Relaxed structures: Zn0.5Cd0.5Se/Cd0.625Mg0.375S0.8125Se0.1875 on InP(001)

Each layer is strained to the substrate's lattice, and an alloy is one quasirandom cell.

Bulk Cd0.625Mg0.375S0.8125Se0.1875, strained in its (001) plane (10 Cd, 6 Mg, 13 S and 3 Se atoms), relaxed in r2SCAN+rVV10:
32
Lattice="8.3226 0 0 0 8.3226 0 0 0 11.4814" pbc="T T T"
Cd 0.061 0.056 0.748
Mg 4.16 4.161 0.741
Cd 4.105 8.318 0.653
Cd 0.004 4.13 0.826
S 2.168 4.21 2.179
S 6.157 4.214 2.173
S 2.112 8.295 2.237
Se 6.216 8.301 2.226
Cd 2.108 2.109 3.628
Mg 2.177 6.239 3.579
Mg 6.166 6.179 3.637
Cd 6.211 2.166 3.681
Se 0.021 6.162 4.976
S 0.011 2.133 5.073
S 4.145 2.084 5.149
S 4.155 6.228 5.056
Mg 4.159 4.163 6.429
Mg 4.161 8.307 6.413
Cd 8.318 0.008 6.479
Mg 0.002 4.105 6.494
S 2.161 0.016 7.834
S 6.157 0.017 7.838
S 2.101 4.136 7.761
S 6.222 4.135 7.77
Cd 2.153 6.21 9.218
Cd 6.159 6.217 9.236
Cd 2.103 2.106 9.294
Cd 6.215 2.097 9.315
S 0.007 2.112 10.746
Se 0.003 6.232 10.72
S 4.149 2.158 10.805
S 4.148 6.158 10.787

A superlattice of the two layers (27 Cd, 9 Mg, 19 S, 29 Se and 12 Zn atoms), relaxed in r2SCAN:
96
Lattice="8.3226 0 0 0 8.3226 0 0 0 34.8314" pbc="T T T"
Zn 0.03 0.053 0.775
Cd 0.045 4.125 0.834
Cd 4.114 4.187 0.821
Cd 4.131 8.302 0.796
Se 6.36 0.104 2.211
Se 1.96 8.322 2.314
Se 6.237 4.077 2.363
Se 2.085 4.179 2.485
Zn 2.052 2.041 3.721
Zn 6.276 2.045 3.708
Zn 2.045 6.299 3.748
Cd 6.3 6.302 3.769
Se 4.164 1.961 5.007
Se 0.003 2.081 5.117
Se 4.048 6.356 5.145
Se 0.135 6.247 5.273
Zn 0.037 0.048 6.528
Zn 4.124 0.041 6.526
Zn 0.037 4.118 6.536
Cd 4.116 4.112 6.543
Se 6.244 0.01 7.795
Se 2.078 0.129 7.923
Se 6.361 4.167 7.934
Se 1.953 4.054 8.064
Zn 2.044 2.043 9.459
Cd 6.302 2.036 9.479
Cd 2.034 6.302 9.462
Cd 6.301 6.304 9.472
Se 4.05 2.072 10.85
Se 0.134 1.936 11.007
Se 4.165 6.253 10.997
Se 0.007 6.379 11.154
Cd 4.108 0.054 12.544
Cd 0.037 4.11 12.497
Cd 4.109 4.11 12.51
Zn 0.046 0.044 12.589
Se 6.334 0.139 13.972
Se 6.237 4.027 14.041
Se 1.985 0.017 14.119
Se 2.07 4.162 14.164
Cd 6.238 6.265 15.43
Zn 2.06 2.086 15.491
Zn 6.259 2.061 15.49
Zn 2.06 6.255 15.47
Se 4.156 2.124 16.818
Se 0 2.098 16.858
Se 0.094 6.24 16.904
Se 4.046 6.191 16.893
Cd 4.086 0.023 18.392
Mg 4.139 4.137 18.421
Cd 0.077 0.018 18.468
Cd 0.012 4.162 18.512
S 6.147 4.213 19.841
S 2.172 4.197 19.883
Se 6.22 8.281 19.934
S 2.106 8.29 19.986
Mg 2.17 6.216 21.288
Mg 6.151 6.153 21.333
Cd 2.101 2.113 21.354
Cd 6.221 2.166 21.364
Se 0.009 6.152 22.668
S 0.002 2.15 22.786
S 4.159 2.09 22.842
S 4.151 6.225 22.75
Mg 4.157 4.169 24.117
Mg 4.164 8.309 24.092
Cd 8.318 0.005 24.163
Mg 0.001 4.119 24.209
S 2.107 4.137 25.445
S 2.17 0.016 25.512
S 6.152 0.016 25.519
S 6.213 4.137 25.452
Cd 2.169 6.212 26.902
Cd 6.15 6.216 26.914
Cd 2.116 2.105 26.978
Cd 6.205 2.099 26.993
S 0.007 2.109 28.41
Se 0.004 6.221 28.377
S 4.154 2.168 28.505
S 4.155 6.137 28.481
Cd 4.119 8.309 29.807
Cd 0.052 0.047 29.88
Mg 4.165 4.158 29.942
Cd 8.319 4.126 29.968
S 2.141 4.209 31.35
S 6.184 4.197 31.37
S 2.105 8.268 31.355
Se 6.227 8.277 31.377
Cd 2.084 2.072 32.746
Mg 2.132 6.244 32.73
Mg 6.194 6.174 32.812
Cd 6.257 2.125 32.859
S 4.141 6.229 34.131
S 4.131 2.097 34.228
Se 0.024 6.336 34.206
S 0.048 1.984 34.277
